Relaxed structures: R-3m Sb2Te2Se(0001) on P63/mmc MoTe2(0001)

3 cells of Sb2Te2Se(0001) on 4 of MoTe2(0001), with [1-100] along [11-20]; the film is strained by −2.5% and −2.5% in the plane and +2.9% along its normal. The learned potential PET-MAD placed the film on the substrate, for up to three pairs of terminations. DFT then relaxed up to 6 Å on each side of the interface, with the rest of the substrate held and the rest of the film rigid, and the same atoms of each slab alone.

The interface (16 Mo, 18 Sb, 9 Se and 50 Te atoms), relaxed in r2SCAN+rVV10:
93
Lattice="7.0916 0 0 -3.5458 6.1415 0 0 0 71.68" pbc="T T F"
Te 1.768 1.024 7.559
Te 5.314 1.024 7.559
Te -0.005 4.094 7.559
Te 3.541 4.094 7.559
Mo -0.007 2.048 9.349
Mo 3.539 2.048 9.349
Mo -1.78 5.119 9.349
Mo 1.766 5.119 9.349
Te 1.767 1.024 11.143
Te 5.313 1.024 11.143
Te -0.006 4.094 11.143
Te 3.54 4.094 11.143
Te 0 2.047 14.62
Te 3.546 2.047 14.62
Te -1.773 5.118 14.62
Te 1.773 5.118 14.62
Mo 1.773 1.024 16.416
Mo 5.319 1.024 16.416
Mo 0 4.094 16.416
Mo 3.546 4.094 16.416
Te 0 2.047 18.211
Te 3.546 2.047 18.211
Te -1.773 5.118 18.211
Te 1.773 5.118 18.211
Te 1.773 1.024 21.74
Te 5.319 1.024 21.74
Te 0 4.094 21.74
Te 3.546 4.094 21.74
Mo 0 2.047 23.536
Mo 3.546 2.047 23.536
Mo -1.773 5.118 23.536
Mo 1.773 5.118 23.536
Te 1.773 1.024 25.331
Te 5.319 1.024 25.331
Te 0 4.094 25.331
Te 3.546 4.094 25.331
Te 0.015 2.043 28.801
Te 3.556 2.057 28.8
Te -1.766 5.119 28.8
Te 1.773 5.121 28.802
Mo 1.794 1.021 30.594
Mo 5.327 1.029 30.591
Mo 0 4.09 30.593
Mo 3.55 4.105 30.595
Te 0.02 2.036 32.378
Te 3.562 2.063 32.386
Te -1.767 5.117 32.397
Te 1.763 5.123 32.378
Te 2.835 0.816 36.039
Te -0.714 2.903 36.046
Te 2.878 4.92 36.047
Sb 5.213 0.834 37.809
Sb 1.668 2.882 37.808
Sb -1.877 4.93 37.827
Se 0.476 0.845 39.647
Se 4.025 2.869 39.64
Se 0.499 4.929 39.647
Sb 2.852 0.835 41.475
Sb -0.694 2.882 41.475
Sb 2.852 4.929 41.475
Te 5.212 0.834 43.255
Te 1.666 2.881 43.255
Te -1.88 4.929 43.255
Te 0.485 0.832 46.457
Te 4.031 2.88 46.457
Te 0.485 4.927 46.457
Sb 2.849 0.831 48.236
Sb -0.697 2.878 48.236
Sb 2.849 4.926 48.236
Se 5.212 0.833 50.073
Se 1.666 2.88 50.073
Se -1.88 4.927 50.073
Sb 0.488 0.835 51.909
Sb 4.034 2.882 51.909
Sb 0.488 4.929 51.909
Te 2.848 0.834 53.689
Te -0.698 2.881 53.689
Te 2.848 4.929 53.689
Te 5.213 0.832 56.891
Te 1.667 2.88 56.891
Te -1.879 4.927 56.891
Sb 0.485 0.831 58.67
Sb 4.031 2.878 58.67
Sb 0.485 4.926 58.67
Se 2.853 0.835 60.514
Se -0.693 2.882 60.514
Se 2.853 4.929 60.514
Sb 5.221 0.834 62.363
Sb 1.675 2.881 62.363
Sb -1.871 4.929 62.363
Te 0.491 0.833 64.131
Te 4.037 2.881 64.131
Te 0.491 4.928 64.131

The strained slab of R-3m Sb2Te2Se(0001) alone (18 Sb, 9 Se and 18 Te atoms), relaxed in r2SCAN+rVV10:
45
Lattice="7.0916 0 0 -3.5458 6.1415 0 0 0 43.2" pbc="T T F"
Te 2.846 0.832 7.542
Te -0.7 2.879 7.543
Te 2.846 4.927 7.543
Sb 5.209 0.837 9.311
Sb 1.665 2.884 9.311
Sb -1.881 4.932 9.312
Se 0.485 0.835 11.157
Se 4.029 2.882 11.158
Se 0.485 4.93 11.158
Sb 2.851 0.836 13.002
Sb -0.694 2.883 13.002
Sb 2.851 4.931 13.002
Te 5.211 0.836 14.782
Te 1.665 2.883 14.782
Te -1.88 4.93 14.782
Te 0.484 0.834 17.984
Te 4.03 2.881 17.984
Te 0.484 4.928 17.984
Sb 2.848 0.833 19.763
Sb -0.698 2.88 19.763
Sb 2.848 4.927 19.763
Se 5.211 0.834 21.6
Se 1.665 2.882 21.6
Se -1.881 4.929 21.6
Sb 0.487 0.836 23.436
Sb 4.033 2.883 23.436
Sb 0.487 4.931 23.436
Te 2.847 0.836 25.216
Te -0.699 2.883 25.216
Te 2.847 4.93 25.216
Te 5.212 0.834 28.418
Te 1.666 2.881 28.418
Te -1.88 4.928 28.418
Sb 0.484 0.833 30.197
Sb 4.03 2.88 30.197
Sb 0.484 4.927 30.197
Se 2.852 0.836 32.041
Se -0.694 2.884 32.041
Se 2.852 4.931 32.041
Sb 5.22 0.836 33.89
Sb 1.674 2.883 33.89
Sb -1.872 4.93 33.89
Te 0.49 0.835 35.658
Te 4.036 2.882 35.658
Te 0.49 4.929 35.658
